Relaxed point defects in W4Mo3Ta2 (P3m1)

Each is one defect in a periodic cell, named by the atoms that it adds and removes. Nearby atoms may have rearranged, and its site needn't be the most stable one. Unless it was free, the lattice is the bulk crystal's, which may come from another functional.

Cu in place of one Ta atom (CuMo21Ta13W28), relaxed in r2SCAN:
63
Lattice="2.2484 -3.8943 -8.3158 0 -7.7886 8.3158 -11.2418 3.8943 0" pbc="T T T"
Mo -6.748 -1.273 -7.374
Ta -4.502 -2.584 -6.48
Ta 0.014 -2.599 -6.48
Mo -2.248 -3.895 -5.516
Mo -8.986 0.004 -5.52
W -0.007 -5.198 -4.654
W -6.744 -1.265 -4.671
W -2.24 -1.301 -4.653
W -2.257 -6.494 -3.665
W -8.994 -2.596 -3.665
W -4.497 -2.591 -3.664
W 0.004 -2.595 -3.664
W -0.01 -7.793 -2.813
W -6.746 -3.885 -2.81
W -2.247 -3.893 -2.803
W -8.99 -0.001 -2.814
W -4.5 0.003 -2.812
Ta -8.99 -5.196 -1.826
Ta -4.5 -5.192 -1.825
Ta 0 -5.193 -1.839
Ta -6.744 -1.308 -1.831
Ta -2.238 -1.291 -1.827
Mo -6.745 -6.489 -0.928
Mo -2.254 -6.49 -0.932
Mo -8.995 -2.603 -0.931
Mo -4.496 -2.597 -0.931
Mo 0.008 -2.593 -0.932
Mo -6.75 1.298 -0.923
W -8.963 -7.773 0.017
W -4.526 -7.77 0.017
W -0.01 -7.785 0.001
W -6.745 -3.928 0.021
W -2.24 -3.887 -0.003
W -8.991 -0.012 0
W -4.497 0.002 0
Mo -2.25 -9.083 0.937
Mo -8.972 -5.203 0.938
Mo -4.514 -5.203 0.938
Mo -0.001 -5.192 0.931
Mo -6.746 -1.304 0.937
Mo -2.246 -1.297 0.933
Ta -2.263 -6.484 1.837
Ta -8.99 -2.609 1.838
Ta -4.503 -2.605 1.837
Ta 0.009 -2.588 1.837
Cu -6.745 -6.49 1.869
Mo -4.509 -7.784 2.796
Mo 0.003 -7.791 2.794
Mo -6.743 -3.91 2.793
Mo -2.252 -3.897 2.798
Mo -8.994 0.005 2.795
W -8.965 -5.21 3.647
W -4.526 -5.207 3.646
W 0 -5.194 3.662
W -6.747 -1.287 3.664
W -6.745 -6.492 4.642
W -8.989 -2.598 4.645
W -2.251 -6.493 4.652
W 0.012 -7.792 5.507
W -6.747 -3.895 5.505
Ta -8.989 -5.192 6.486
Ta -4.512 -5.189 6.483
Mo -2.246 -6.487 7.383

Cu in place of one W atom (CuMo21Ta14W27), relaxed in r2SCAN:
63
Lattice="2.2484 -3.8943 -8.3158 0 -7.7886 8.3158 -11.2418 3.8943 0" pbc="T T T"
Mo -6.743 -1.296 -7.388
Ta -4.503 -2.59 -6.473
Ta 0.007 -2.595 -6.474
Mo -2.245 -3.893 -5.514
Mo -8.989 0.004 -5.497
W -2.25 -1.294 -4.655
W 0.028 -5.178 -4.642
W -6.764 -1.281 -4.641
W -2.243 -6.487 -3.657
W -8.992 -2.598 -3.656
W -4.495 -2.592 -3.655
W 0.001 -2.59 -3.658
W 0.008 -7.778 -2.806
W -6.743 -3.883 -2.804
W -2.236 -3.896 -2.807
Cu -8.99 0.002 -2.766
W -4.503 0.003 -2.806
Ta -8.99 -5.19 -1.835
Ta -4.493 -5.191 -1.831
Ta 0.023 -5.177 -1.84
Ta -6.764 -1.286 -1.841
Ta -2.244 -1.296 -1.836
Mo -6.742 -6.481 -0.927
Mo -2.25 -6.493 -0.931
Mo -8.991 -2.578 -0.946
Mo -4.486 -2.597 -0.929
Mo 0.019 -2.602 -0.944
Mo -6.756 1.292 -0.946
W -8.983 -7.787 -0.004
W -4.499 -7.786 -0.002
W 0.003 -7.783 -0.004
W -6.739 -3.888 -0.002
W -2.242 -3.893 -0.002
W -8.988 0 0.011
W -4.497 -0.002 -0.002
Mo -2.251 -9.09 0.929
Mo -8.992 -5.183 0.93
Mo -4.492 -5.19 0.938
Mo 0.005 -5.191 0.926
Mo -6.743 -1.295 0.926
Mo -2.235 -1.298 0.93
Ta -6.743 -6.488 1.844
Ta -2.245 -6.487 1.835
Ta -8.988 -2.603 1.844
Ta -4.486 -2.588 1.845
Ta 0.006 -2.592 1.842
Mo -4.495 -7.787 2.801
Mo 0.002 -7.789 2.801
Mo -6.741 -3.889 2.803
Mo -2.241 -3.89 2.801
Mo -8.99 -0.001 2.812
W -8.989 -5.217 3.677
W -4.488 -5.186 3.662
W 0.006 -5.197 3.661
W -6.741 -1.295 3.663
W -6.734 -6.487 4.656
W -2.246 -6.488 4.654
W -8.99 -2.598 4.662
W 0.01 -7.794 5.507
W -6.748 -3.896 5.51
Ta -8.987 -5.217 6.473
Ta -4.493 -5.19 6.484
Mo -2.244 -6.489 7.384

Cu in place of one Mo atom (CuMo20Ta14W28), relaxed in r2SCAN:
63
Lattice="2.2484 -3.8943 -8.3158 0 -7.7886 8.3158 -11.2418 3.8943 0" pbc="T T T"
Mo -6.721 -1.308 -7.397
Ta -4.492 -2.596 -6.503
Ta 0.003 -2.595 -6.476
Mo -2.248 -3.89 -5.515
Mo -8.98 -0.002 -5.519
W -6.735 -1.296 -4.652
W -2.257 -1.295 -4.651
W 0.01 -5.185 -4.65
W -2.247 -6.492 -3.655
W -8.985 -2.59 -3.655
W 0.01 -2.593 -3.657
W -4.499 -2.591 -3.648
W 0.008 -7.783 -2.806
W -6.74 -3.897 -2.809
W -2.245 -3.892 -2.807
W -8.972 0.011 -2.793
W -4.509 0.013 -2.792
Ta -8.99 -5.19 -1.834
Ta -4.493 -5.189 -1.83
Ta 0.001 -5.192 -1.832
Ta -6.743 -1.269 -1.821
Ta -2.241 -1.298 -1.831
Mo -6.74 -6.494 -0.935
Mo -2.248 -6.493 -0.933
Mo -8.985 -2.591 -0.934
Mo -4.496 -2.588 -0.933
Mo 0.012 -2.595 -0.935
Cu -6.74 1.301 -0.909
W -4.49 -7.773 0.003
W 0.003 -7.788 -0.001
W -6.742 -3.888 -0.003
W -2.245 -3.893 0.005
W -9.004 -0.004 0.005
W -4.482 -0.006 0.003
Mo -2.263 -9.095 0.917
Mo -8.99 -5.19 0.932
Mo -4.495 -5.181 0.936
Mo -0.002 -5.195 0.933
Mo -6.742 -1.273 0.916
Mo -2.237 -1.299 0.935
Ta -6.739 -6.488 1.83
Ta -2.248 -6.491 1.84
Ta -8.989 -2.594 1.839
Ta -4.493 -2.589 1.841
Ta 0.006 -2.594 1.841
Mo -4.493 -7.789 2.798
Mo -0.003 -7.792 2.798
Mo -6.743 -3.882 2.797
Mo -2.244 -3.893 2.808
Mo -8.988 0.002 2.801
W -8.987 -5.192 3.666
W -4.494 -5.19 3.666
W 0.004 -5.191 3.658
W -6.739 -1.299 3.664
W -6.743 -6.486 4.649
W -2.25 -6.488 4.661
W -8.99 -2.601 4.66
W -0.001 -7.784 5.507
W -6.741 -3.91 5.525
Ta -8.965 -5.202 6.495
Ta -4.513 -5.204 6.493
Mo -2.25 -6.487 7.383
W -11.236 -3.894 8.313
